Relaxed point defects in In5As3S3 (Cm)

Each is one defect in a periodic cell, named by the atoms that it adds and removes. Nearby atoms may have rearranged, and its site needn't be the most stable one. Unless it was free, the lattice is the bulk crystal's, which may come from another functional.

One S vacancy (As18In30S17), relaxed in r2SCAN:
65
Lattice="-10.7385 -6.2852 0.1013 -10.7385 6.2852 0.1013 -16.5769 0 -13.5779" pbc="T T T"
In -27.13 -2.001 -13.469
As -20.216 2.116 -11.076
As -23.844 -4.119 -10.955
As -20.251 -2.103 -11.047
As -27.414 2.097 -10.973
As -23.854 4.186 -11.015
S -16.665 0.006 -10.924
As -27.137 -2.098 -10.772
S -23.818 -0.054 -10.823
S -30.919 -0.034 -10.847
In -21.388 -4.276 -10.104
In -17.828 -2.062 -10.084
In -14.281 0.033 -10.061
In -24.967 2.026 -10.053
In -17.784 2.116 -10.133
In -21.402 4.226 -10.109
In -21.427 0.035 -9.983
In -28.561 -0.043 -9.898
In -24.727 -2.056 -9.449
S -21.397 -4.163 -7.597
S -17.783 -2.092 -7.56
S -18.029 2.09 -7.597
S -21.462 4.226 -7.583
As -13.913 0.042 -7.464
S -24.958 2.06 -7.52
As -21.058 -0.06 -7.412
As -28.192 0.004 -7.327
In -22.823 -1.998 -7.129
In -18.985 -4.255 -6.843
In -15.342 -2.079 -6.838
In -22.502 2.007 -6.806
In -19.048 4.346 -6.805
In -15.79 1.606 -6.689
As -22.824 -2.084 -4.375
As -19.179 -4.18 -4.196
As -15.547 -2.093 -4.178
As -22.749 2.114 -4.151
As -19.215 4.188 -4.162
S -11.999 0.003 -4.12
As -15.638 2.116 -4.142
S -26.352 0.011 -3.991
S -19.16 0.016 -4.048
In -20.401 -2.052 -3.309
In -13.137 2.102 -3.331
In -16.754 -4.204 -3.219
In -13.117 -2.048 -3.185
In -9.642 0.019 -3.182
In -16.799 4.272 -3.2
In -23.955 -0.025 -3.14
In -16.81 -0.026 -3.088
In -20.341 2.052 -3.15
S -9.579 4.194 -0.871
S -5.954 -2.087 -0.801
As -1.983 0.007 -0.796
S -13.12 2.12 -0.814
S -5.948 2.116 -0.814
S -9.513 -4.191 -0.741
S -13.017 -2.078 -0.672
As -16.313 -0.016 -0.553
As -9.122 0.041 -0.643
In -10.691 2.024 -0.051
In -14.223 -4.256 -0.041
In -17.888 -2.005 0.009
In -14.236 4.297 -0.012
In -17.815 2.016 0.086
